Relaxed structures from a DFT study of Mg on Mo's site at the 1/2⟨111⟩ screw dislocation in Mo (Im-3m)

They can include metastable forms and reference structures, such as a clean host or a free molecule. Learned potentials proposed many of the starting structures, and made any amorphous part.

The defect in the dipole's cell (MgMo692), relaxed in PBEsol with the first 510 atoms held:
693
Lattice="26.8772 -24.396 1.3538 26.8772 24.396 -1.3538 0 0 8.1315" pbc="T T T"
Mo 27.551 21.079 -1.038
Mo 37.763 12.198 -0.619
Mo 14.741 12.197 -0.55
Mo 18.612 9.994 -0.378
Mo 18.611 14.401 -0.379
Mo 33.944 14.419 -0.445
Mo 18.619 5.584 -0.28
Mo 22.465 7.778 -0.258
Mo 30.125 7.75 -0.296
Mo 26.304 9.98 -0.275
Mo 22.466 12.197 -0.3
Mo 30.128 12.197 -0.337
Mo 26.304 14.414 -0.275
Mo 22.464 16.616 -0.258
Mo 30.125 16.645 -0.294
Mo 26.291 5.543 -0.197
Mo 26.291 18.851 -0.195
Mo 30.104 21.093 -0.162
Mo 18.591 1.157 -0.052
Mo 9.552 3.385 -0.087
Mo 22.445 3.35 -0.132
Mo 26.25 1.105 -0.048
Mo 26.25 23.29 -0.046
Mo 9.573 7.785 0.066
Mo 18.54 -3.298 0.217
Mo 14.756 -1.093 0.219
Mo 13.46 5.582 0.335
Mo 13.452 9.99 0.295
Mo 36.489 14.414 0.348
Mo 4.481 -1.073 0.375
Mo 50.574 -1.123 0.409
Mo 14.707 -5.544 0.492
Mo 8.275 1.167 0.533
Mo 17.328 7.789 0.514
Mo 17.321 12.197 0.467
Mo 32.672 12.197 0.495
Mo 32.671 16.646 0.538
Mo 37.745 -9.991 0.606
Mo 4.43 3.369 0.609
Mo 21.183 9.991 0.593
Mo 28.854 9.975 0.601
Mo 25.027 12.197 0.622
Mo 21.183 14.403 0.593
Mo 28.854 14.42 0.602
Mo 10.887 -7.77 0.749
Mo 13.476 1.164 0.683
Mo 17.332 3.379 0.684
Mo 28.844 5.531 0.683
Mo 21.181 5.573 0.682
Mo 25.023 7.767 0.661
Mo 25.022 16.627 0.661
Mo 21.18 18.821 0.681
Mo 28.843 18.864 0.685
Mo 10.882 -3.336 0.824
Mo 24.998 3.333 0.777
Mo 8.274 5.585 0.841
Mo 24.997 21.062 0.779
Mo 24.946 -1.106 0.948
Mo 21.143 1.14 0.86
Mo 7.066 -5.528 0.996
Mo 28.752 -3.35 1.032
Mo 17.288 -1.068 1.019
Mo 24.905 -18.852 1.096
Mo 24.905 -5.544 1.097
Mo 21.092 -3.304 1.065
Mo 12.16 3.405 1.129
Mo 12.16 7.783 1.13
Mo 32.578 -18.811 1.182
Mo 21.071 -16.646 1.194
Mo 28.732 -16.617 1.158
Mo 24.893 -14.415 1.175
Mo 21.069 -12.198 1.237
Mo 28.731 -12.198 1.2
Mo 24.893 -9.98 1.175
Mo 21.071 -7.75 1.196
Mo 28.732 -7.779 1.159
Mo 49.321 -3.351 1.222
Mo 7.031 -1.067 1.238
Mo 32.585 -14.402 1.279
Mo 17.252 -9.977 1.346
Mo 32.585 -9.994 1.279
Mo 17.254 -5.528 1.26
Mo 16.033 9.992 1.327
Mo 35.216 12.198 1.302
Mo 16.033 14.403 1.326
Mo 35.217 16.638 1.335
Mo 36.455 -12.198 1.45
Mo 13.438 -3.337 1.432
Mo 3.176 1.141 1.397
Mo 16.046 5.584 1.418
Mo 31.4 9.973 1.448
Mo 31.4 14.422 1.449
Mo 13.434 -12.198 1.52
Mo 13.433 -7.771 1.506
Mo 19.9 7.787 1.502
Mo 23.747 9.985 1.53
Mo 19.897 12.197 1.456
Mo 27.58 12.197 1.513
Mo 23.747 14.409 1.53
Mo 19.899 16.607 1.502
Mo 31.394 18.871 1.538
Mo 40.328 -9.991 1.648
Mo 10.846 1.166 1.581
Mo 6.988 3.379 1.576
Mo 19.891 3.368 1.649
Mo 23.737 5.558 1.61
Mo 27.576 7.757 1.552
Mo 27.576 16.637 1.553
Mo 23.736 18.836 1.611
Mo 16.045 1.166 1.726
Mo 27.551 3.316 1.671
Mo 27.551 21.079 1.672
Mo 27.5 -23.273 1.845
Mo 9.613 -5.544 1.763
Mo 27.5 -1.123 1.845
Mo 23.697 1.122 1.766
Mo 23.645 -21.079 1.938
Mo 23.645 -3.317 1.94
Mo 19.838 -1.074 1.882
Mo 10.861 5.582 1.923
Mo 27.46 -18.837 2
Mo 27.46 -5.559 2.001
Mo 5.78 -3.297 2.04
Mo 9.564 -1.092 2.039
Mo 23.621 -16.638 2.058
Mo 31.297 -16.608 2.109
Mo 27.449 -14.409 2.081
Mo 23.616 -12.198 2.098
Mo 27.449 -9.986 2.081
Mo 23.62 -7.758 2.059
Mo 31.297 -7.788 2.109
Mo 19.802 -5.525 2.075
Mo 15.989 -3.308 2.129
Mo 37.763 12.198 2.091
Mo 19.796 -14.423 2.162
Mo 31.3 -12.198 2.155
Mo 19.796 -9.974 2.163
Mo 1.927 -1.089 2.201
Mo 14.747 7.785 2.193
Mo 14.741 12.197 2.161
Mo 35.164 -14.403 2.285
Mo 15.981 -12.198 2.309
Mo 35.163 -9.993 2.284
Mo 15.98 -7.759 2.277
Mo 51.823 1.105 2.303
Mo 5.729 1.157 2.31
Mo 14.768 3.384 2.347
Mo 18.612 9.994 2.332
Mo 18.611 14.401 2.332
Mo 33.944 14.419 2.266
Mo 18.619 5.584 2.431
Mo 30.125 7.75 2.415
Mo 26.304 9.98 2.436
Mo 22.466 12.197 2.411
Mo 30.128 12.197 2.373
Mo 26.304 14.414 2.436
Mo 30.125 16.645 2.417
Mo 39.037 -12.198 2.483
Mo 12.16 -9.986 2.483
Mo 12.16 -5.555 2.483
Mo 12.159 -1.109 2.486
Mo 26.291 5.543 2.514
Mo 22.465 7.778 2.452
Mo 22.464 16.616 2.452
Mo 26.291 18.851 2.515
Mo 30.104 21.093 2.549
Mo 9.552 3.385 2.624
Mo 22.445 3.35 2.579
Mo 26.25 1.105 2.663
Mo 18.591 1.157 2.659
Mo 26.25 23.29 2.665
Mo 26.199 -21.062 2.832
Mo 8.331 -3.307 2.838
Mo 26.198 -3.333 2.834
Mo 22.392 -1.089 2.766
Mo 9.573 7.785 2.777
Mo 22.353 -18.865 2.926
Mo 30.016 -18.822 2.929
Mo 26.174 -16.628 2.949
Mo 26.174 -7.768 2.95
Mo 30.016 -5.574 2.929
Mo 22.352 -5.531 2.928
Mo 18.54 -3.298 2.928
Mo 14.756 -1.093 2.93
Mo 22.342 -14.42 3.009
Mo 30.013 -14.404 3.018
Mo 26.17 -12.198 2.989
Mo 22.342 -9.975 3.01
Mo 30.013 -9.992 3.018
Mo 13.46 5.582 3.046
Mo 13.452 9.99 3.005
Mo 33.869 -16.606 3.099
Mo 18.525 -12.198 3.116
Mo 33.875 -12.198 3.144
Mo 18.525 -7.75 3.074
Mo 4.481 -1.073 3.086
Mo 50.574 -1.123 3.12
Mo 36.489 14.414 3.059
Mo 14.707 -5.544 3.203
Mo 8.275 1.167 3.243
Mo 17.328 7.789 3.224
Mo 17.321 12.197 3.178
Mo 32.672 12.197 3.205
Mo 32.671 16.646 3.249
Mo 37.745 -14.406 3.317
Mo 14.708 -9.982 3.263
Mo 37.745 -9.991 3.316
Mo 4.43 3.369 3.32
Mo 21.183 9.991 3.303
Mo 28.854 9.975 3.312
Mo 25.027 12.197 3.332
Mo 21.183 14.403 3.303
Mo 28.854 14.42 3.313
Mo 13.476 1.164 3.394
Mo 17.332 3.379 3.394
Mo 28.844 5.531 3.393
Mo 21.181 5.573 3.393
Mo 25.023 7.767 3.371
Mo 25.022 16.627 3.372
Mo 21.18 18.821 3.392
Mo 28.844 18.864 3.396
Mo 10.887 -7.77 3.459
Mo 10.882 -3.336 3.535
Mo 24.998 3.333 3.488
Mo 24.997 21.062 3.489
Mo 21.143 1.14 3.571
Mo 8.274 5.585 3.552
Mo 28.753 -21.045 3.743
Mo 7.066 -5.528 3.707
Mo 28.752 -3.35 3.743
Mo 17.288 -1.068 3.73
Mo 24.946 -1.106 3.658
Mo 24.905 -18.852 3.806
Mo 24.905 -5.544 3.808
Mo 21.092 -3.304 3.775
Mo 12.16 3.405 3.839
Mo 12.16 7.783 3.84
Mo 32.578 -18.811 3.893
Mo 21.071 -16.646 3.905
Mo 28.732 -16.617 3.869
Mo 24.893 -14.415 3.885
Mo 21.069 -12.198 3.948
Mo 28.731 -12.198 3.911
Mo 24.893 -9.98 3.886
Mo 21.071 -7.75 3.906
Mo 28.732 -7.779 3.869
Mo 49.321 -3.351 3.932
Mo 7.031 -1.067 3.949
Mo 32.585 -14.402 3.989
Mo 32.585 -9.994 3.989
Mo 17.254 -5.528 3.97
Mo 16.033 9.992 4.037
Mo 35.216 12.198 4.013
Mo 16.033 14.403 4.036
Mo 35.217 16.638 4.045
Mo 17.253 -9.977 4.056
Mo 13.438 -3.337 4.143
Mo 3.176 1.141 4.108
Mo 16.046 5.584 4.129
Mo 13.434 -12.198 4.23
Mo 36.455 -12.198 4.161
Mo 13.433 -7.771 4.217
Mo 19.9 7.787 4.213
Mo 23.747 9.985 4.24
Mo 31.4 9.973 4.158
Mo 19.897 12.197 4.166
Mo 27.58 12.197 4.223
Mo 23.747 14.409 4.24
Mo 31.4 14.422 4.159
Mo 19.899 16.607 4.212
Mo 31.394 18.871 4.248
Mo 10.846 1.166 4.292
Mo 6.988 3.379 4.286
Mo 23.737 5.558 4.321
Mo 27.576 7.757 4.262
Mo 27.576 16.637 4.264
Mo 23.736 18.836 4.321
Mo 40.328 -9.991 4.359
Mo 16.045 1.166 4.437
Mo 27.551 3.316 4.381
Mo 19.891 3.368 4.359
Mo 27.551 21.079 4.383
Mo 9.613 -5.544 4.473
Mo 23.697 1.122 4.476
Mo 27.5 -23.273 4.556
Mo 23.645 -21.079 4.649
Mo 19.838 -1.074 4.593
Mo 27.5 -1.123 4.556
Mo 10.861 5.582 4.634
Mo 27.46 -18.837 4.71
Mo 27.46 -5.559 4.711
Mo 23.645 -3.317 4.651
Mo 9.564 -1.092 4.749
Mo 23.621 -16.638 4.768
Mo 31.297 -16.608 4.82
Mo 27.449 -14.409 4.792
Mo 23.616 -12.198 4.809
Mo 27.449 -9.986 4.792
Mo 23.62 -7.758 4.77
Mo 31.297 -7.788 4.819
Mo 19.802 -5.525 4.785
Mo 5.78 -3.298 4.751
Mo 15.989 -3.308 4.839
Mo 37.763 12.198 4.802
Mo 19.796 -14.423 4.873
Mo 31.3 -12.198 4.865
Mo 19.796 -9.974 4.874
Mo 1.927 -1.089 4.911
Mo 14.747 7.785 4.903
Mo 14.741 12.197 4.871
Mo 35.164 -14.403 4.996
Mo 15.981 -12.198 5.019
Mo 35.163 -9.993 4.995
Mo 15.98 -7.759 4.987
Mo 51.823 1.105 5.013
Mo 5.729 1.157 5.021
Mo 18.612 9.994 5.043
Mo 18.611 14.401 5.042
Mo 33.944 14.419 4.976
Mo 14.768 3.384 5.058
Mo 18.619 5.584 5.141
Mo 30.125 7.75 5.125
Mo 26.304 9.98 5.146
Mo 22.466 12.197 5.121
Mo 30.128 12.197 5.084
Mo 26.304 14.414 5.146
Mo 30.125 16.645 5.127
Mo 39.037 -12.198 5.193
Mo 12.16 -9.986 5.193
Mo 12.16 -5.555 5.193
Mo 12.159 -1.109 5.196
Mo 26.291 5.543 5.224
Mo 22.465 7.778 5.163
Mo 22.464 16.616 5.163
Mo 26.291 18.851 5.226
Mo 9.552 3.385 5.334
Mo 22.445 3.35 5.289
Mo 30.104 21.093 5.259
Mo 26.25 1.105 5.373
Mo 18.591 1.157 5.369
Mo 26.25 23.29 5.375
Mo 26.199 -21.062 5.543
Mo 8.331 -3.307 5.549
Mo 26.198 -3.333 5.544
Mo 22.392 -1.089 5.476
Mo 9.573 7.785 5.487
Mo 22.353 -18.865 5.636
Mo 30.016 -18.822 5.64
Mo 30.016 -5.574 5.639
Mo 22.352 -5.531 5.639
Mo 18.54 -3.298 5.638
Mo 14.756 -1.093 5.64
Mo 26.174 -16.628 5.66
Mo 22.342 -14.42 5.719
Mo 30.013 -14.404 5.729
Mo 26.17 -12.198 5.7
Mo 22.342 -9.975 5.72
Mo 30.013 -9.992 5.729
Mo 26.174 -7.768 5.661
Mo 13.452 9.99 5.716
Mo 33.869 -16.606 5.809
Mo 18.525 -12.198 5.827
Mo 18.525 -7.75 5.785
Mo 4.481 -1.073 5.796
Mo 50.574 -1.123 5.83
Mo 13.46 5.582 5.756
Mo 36.489 14.414 5.769
Mo 33.875 -12.198 5.854
Mo 14.707 -5.544 5.913
Mo 17.328 7.789 5.935
Mo 17.321 12.197 5.888
Mo 32.672 12.197 5.916
Mo 37.745 -14.406 6.027
Mo 14.708 -9.982 5.973
Mo 37.745 -9.991 6.027
Mo 8.275 1.167 5.954
Mo 4.43 3.369 6.03
Mo 21.183 9.991 6.014
Mo 28.854 9.975 6.022
Mo 25.027 12.197 6.043
Mo 21.183 14.403 6.014
Mo 28.854 14.42 6.024
Mo 32.671 16.646 5.96
Mo 13.476 1.164 6.105
Mo 17.332 3.379 6.105
Mo 28.844 5.531 6.104
Mo 21.181 5.573 6.103
Mo 25.023 7.767 6.082
Mo 25.022 16.627 6.083
Mo 21.18 18.821 6.103
Mo 28.844 18.864 6.107
Mo 10.887 -7.77 6.17
Mo 10.882 -3.336 6.245
Mo 24.998 3.333 6.198
Mo 24.997 21.062 6.2
Mo 21.143 1.14 6.281
Mo 8.274 5.585 6.262
Mo 7.066 -5.528 6.417
Mo 17.288 -1.068 6.44
Mo 24.946 -1.106 6.369
Mo 28.753 -21.045 6.454
Mo 24.905 -18.852 6.517
Mo 24.905 -5.544 6.518
Mo 28.752 -3.35 6.453
Mo 21.092 -3.304 6.486
Mo 32.578 -18.811 6.603
Mo 21.071 -16.646 6.615
Mo 28.732 -16.617 6.579
Mo 24.893 -14.415 6.596
Mo 28.731 -12.198 6.621
Mo 24.893 -9.98 6.596
Mo 21.071 -7.75 6.617
Mo 28.732 -7.779 6.58
Mo 49.321 -3.351 6.643
Mo 12.16 3.405 6.55
Mo 12.16 7.783 6.551
Mo 32.585 -14.402 6.7
Mo 21.069 -12.198 6.658
Mo 32.585 -9.994 6.7
Mo 17.254 -5.528 6.681
Mo 7.031 -1.067 6.659
Mo 16.033 9.992 6.748
Mo 35.216 12.198 6.724
Mo 16.033 14.403 6.747
Mo 17.253 -9.977 6.767
Mo 3.176 1.141 6.819
Mo 16.046 5.584 6.839
Mo 35.217 16.638 6.756
Mo 13.434 -12.198 6.941
Mo 36.455 -12.198 6.871
Mo 13.433 -7.771 6.927
Mo 13.438 -3.337 6.854
Mo 19.9 7.787 6.924
Mo 31.4 9.973 6.869
Mo 19.897 12.197 6.877
Mo 27.58 12.197 6.934
Mo 31.4 14.422 6.87
Mo 19.899 16.607 6.923
Mo 10.846 1.166 7.003
Mo 6.988 3.379 6.997
Mo 23.737 5.558 7.032
Mo 27.576 7.757 6.973
Mo 23.747 9.985 6.951
Mo 23.747 14.409 6.951
Mo 27.576 16.637 6.974
Mo 23.736 18.836 7.032
Mo 31.394 18.871 6.959
Mo 40.328 -9.991 7.069
Mo 16.045 1.166 7.148
Mo 27.551 3.316 7.092
Mo 19.891 3.368 7.07
Mo 9.613 -5.544 7.184
Mo 23.697 1.122 7.187
Mo 27.5 -23.273 7.266
Mo 19.838 -1.074 7.304
Mo 27.5 -1.123 7.266
Mo 10.861 5.582 7.345
Mo 23.645 -21.079 7.359
Mo 27.46 -18.837 7.421
Mo 27.46 -5.559 7.421
Mo 23.645 -3.317 7.361
Mo 23.621 -16.638 7.479
Mo 31.297 -16.608 7.53
Mo 27.449 -14.409 7.502
Mo 23.616 -12.198 7.519
Mo 27.449 -9.986 7.502
Mo 23.62 -7.758 7.48
Mo 31.297 -7.788 7.529
Mo 19.802 -5.525 7.496
Mo 5.78 -3.297 7.462
Mo 15.989 -3.308 7.55
Mo 9.564 -1.092 7.46
Mo 19.796 -14.423 7.583
Mo 31.3 -12.198 7.575
Mo 19.796 -9.974 7.584
Mo 1.927 -1.089 7.622
Mo 14.747 7.785 7.614
Mo 35.164 -14.403 7.705
Mo 15.981 -12.198 7.729
Mo 35.163 -9.993 7.705
Mo 15.98 -7.759 7.698
Mo 51.823 1.105 7.724
Mo 5.729 1.157 7.732
Mo 14.768 3.384 7.769
Mo 39.037 -12.198 7.903
Mo 12.16 -9.986 7.904
Mo 12.16 -5.555 7.904
Mo 12.159 -1.109 7.907
Mo 22.392 -1.089 8.187
Mo 26.199 -21.062 8.253
Mo 22.353 -18.865 8.346
Mo 30.016 -5.574 8.349
Mo 22.352 -5.531 8.349
Mo 8.33 -3.307 8.26
Mo 26.198 -3.333 8.254
Mo 30.016 -18.822 8.35
Mo 26.174 -16.628 8.37
Mo 22.342 -14.42 8.429
Mo 30.013 -14.404 8.439
Mo 26.17 -12.198 8.41
Mo 22.342 -9.975 8.43
Mo 30.013 -9.992 8.439
Mo 26.174 -7.768 8.371
Mo 33.869 -16.606 8.519
Mo 18.525 -12.198 8.537
Mo 18.525 -7.75 8.495
Mo 33.875 -12.198 8.564
Mo 37.745 -14.406 8.737
Mo 14.708 -9.982 8.684
Mo 28.753 -21.045 9.164
Mo 33.945 9.975 -0.443
Mo 30.102 3.304 -0.162
Mo 44.131 5.526 -0.101
Mo 40.352 3.345 0.046
Mo 33.861 -3.38 0.22
Mo 37.711 -1.148 0.204
Mo 40.31 7.767 0.152
Mo 46.768 -3.37 0.288
Mo 36.49 9.981 0.35
Mo 42.93 -1.17 0.353
Mo 36.491 5.543 0.407
Mo 46.718 1.072 0.521
Mo 32.672 7.749 0.539
Mo 37.737 -5.581 0.566
Mo 36.393 1.094 0.7
Mo 32.653 3.296 0.689
Mo 46.681 5.524 0.716
Mo 41.623 -7.785 0.833
Mo 28.801 1.088 0.848
Mo 42.886 3.311 0.757
Mo 42.855 7.755 0.918
Mo 41.645 -3.378 0.99
Mo 32.602 -1.159 0.959
Mo 45.495 -5.586 1.071
Mg 39.035 1.116 1.127
Mo 39.036 5.556 1.128
Mo 39.037 9.985 1.129
Mo 32.578 -5.585 1.181
Mo 17.253 -14.418 1.344
Mo 36.428 -3.377 1.261
Mo 45.471 -1.159 1.294
Mo 35.219 7.756 1.338
Mo 36.451 -7.785 1.419
Mo 49.273 1.088 1.407
Mo 35.188 3.312 1.497
Mo 31.394 5.525 1.539
Mo 41.68 1.093 1.552
Mo 45.421 3.295 1.564
Mo 40.337 -5.581 1.686
Mo 31.356 1.073 1.732
Mo 41.583 5.543 1.849
Mo 44.203 -7.79 1.865
Mo 35.144 -1.169 1.9
Mo 41.584 9.981 1.908
Mo 31.306 -3.369 1.965
Mo 44.212 -3.381 2.032
Mo 40.362 -1.149 2.046
Mo 37.764 7.767 2.105
Mo 35.152 -5.582 2.194
Mo 48.023 -1.143 2.211
Mo 37.722 3.345 2.209
Mo 33.943 9.978 2.266
Mo 44.165 1.063 2.358
Mo 47.972 3.303 2.416
Mo 33.943 5.526 2.356
Mo 39.037 -7.782 2.482
Mo 39.042 -3.404 2.486
Mo 30.103 3.303 2.549
Mo 33.892 1.063 2.609
Mo 44.131 5.527 2.61
Mo 42.922 -5.585 2.768
Mo 30.052 -1.142 2.753
Mo 40.296 3.309 2.758
Mo 33.863 -3.38 2.928
Mo 37.725 -1.153 2.919
Mo 40.31 7.768 2.861
Mo 46.768 -3.37 3
Mo 18.524 -16.647 3.07
Mo 33.87 -7.79 3.098
Mo 42.926 -1.175 3.07
Mo 36.49 5.546 3.121
Mo 36.489 9.983 3.059
Mo 46.724 1.072 3.233
Mo 32.672 7.75 3.249
Mo 37.737 -5.577 3.273
Mo 36.424 1.09 3.415
Mo 32.651 3.297 3.403
Mo 46.68 5.524 3.426
Mo 41.623 -7.785 3.544
Mo 42.867 3.31 3.473
Mo 28.803 1.088 3.558
Mo 42.856 7.757 3.631
Mo 41.648 -3.385 3.695
Mo 32.602 -1.158 3.672
Mo 45.495 -5.587 3.782
Mo 39.037 5.558 3.841
Mo 39.037 9.984 3.84
Mo 32.578 -5.586 3.891
Mo 38.992 1.12 3.912
Mo 36.429 -3.381 3.972
Mo 45.469 -1.157 4.001
Mo 35.216 7.76 4.049
Mo 17.252 -14.421 4.053
Mo 36.45 -7.785 4.13
Mo 49.27 1.088 4.117
Mo 35.199 3.304 4.209
Mo 41.622 1.084 4.26
Mo 45.417 3.292 4.271
Mo 31.394 5.525 4.25
Mo 40.337 -5.583 4.399
Mo 31.353 1.072 4.446
Mo 41.58 5.537 4.549
Mo 44.204 -7.791 4.576
Mo 35.146 -1.174 4.609
Mo 41.584 9.983 4.617
Mo 31.307 -3.368 4.675
Mo 44.21 -3.383 4.744
Mo 40.36 -1.175 4.738
Mo 37.762 7.769 4.813
Mo 35.152 -5.585 4.903
Mo 48.024 -1.144 4.923
Mo 37.748 3.348 4.905
Mo 33.945 9.976 4.977
Mo 44.164 1.064 5.067
Mo 47.972 3.304 5.127
Mo 33.944 5.529 5.067
Mo 39.037 -7.783 5.192
Mo 39.037 -3.409 5.192
Mo 33.91 1.064 5.318
Mo 30.102 3.305 5.259
Mo 44.129 5.528 5.32
Mo 42.921 -5.585 5.48
Mo 30.05 -1.143 5.462
Mo 40.327 3.347 5.481
Mo 33.864 -3.383 5.639
Mo 37.713 -1.174 5.642
Mo 40.311 7.768 5.575
Mo 46.766 -3.369 5.709
Mo 18.526 -16.646 5.78
Mo 33.869 -7.791 5.808
Mo 42.929 -1.175 5.774
Mo 36.494 5.537 5.839
Mo 36.49 9.983 5.772
Mo 46.721 1.072 5.939
Mo 37.736 -5.582 5.985
Mo 32.67 7.75 5.961
Mo 36.453 1.086 6.124
Mo 32.657 3.293 6.115
Mo 46.68 5.524 6.136
Mo 42.875 3.304 6.177
Mo 41.623 -7.785 6.254
Mo 28.804 1.088 6.269
Mo 42.857 7.76 6.339
Mo 41.644 -3.382 6.41
Mo 32.605 -1.156 6.384
Mo 45.495 -5.587 6.492
Mo 39.082 1.12 6.472
Mo 39.036 5.558 6.547
Mo 39.038 9.984 6.549
Mo 32.579 -5.586 6.602
Mo 36.426 -3.384 6.688
Mo 45.472 -1.158 6.713
Mo 17.252 -14.42 6.765
Mo 36.45 -7.785 6.84
Mo 49.271 1.088 6.829
Mo 35.218 7.758 6.757
Mo 35.207 3.311 6.912
Mo 41.65 1.088 6.969
Mo 45.423 3.297 6.982
Mo 31.394 5.524 6.96
Mo 40.336 -5.577 7.111
Mo 31.35 1.073 7.152
Mo 44.204 -7.79 7.286
Mo 35.147 -1.174 7.314
Mo 41.584 5.545 7.266
Mo 41.585 9.982 7.329
Mo 31.306 -3.369 7.385
Mo 44.21 -3.38 7.456
Mo 40.347 -1.154 7.461
Mo 37.764 7.768 7.527
Mo 35.151 -5.585 7.615
Mo 48.022 -1.143 7.632
Mo 37.778 3.309 7.629
Mo 44.181 1.063 7.775
Mo 47.971 3.303 7.837
Mo 33.943 5.527 7.777
Mo 39.037 -7.782 7.902
Mo 39.032 -3.404 7.899
Mo 33.908 1.063 8.027
Mo 42.921 -5.583 8.189
Mo 30.051 -1.142 8.175
Mo 18.525 -16.647 8.491
Mo 33.87 -7.79 8.519
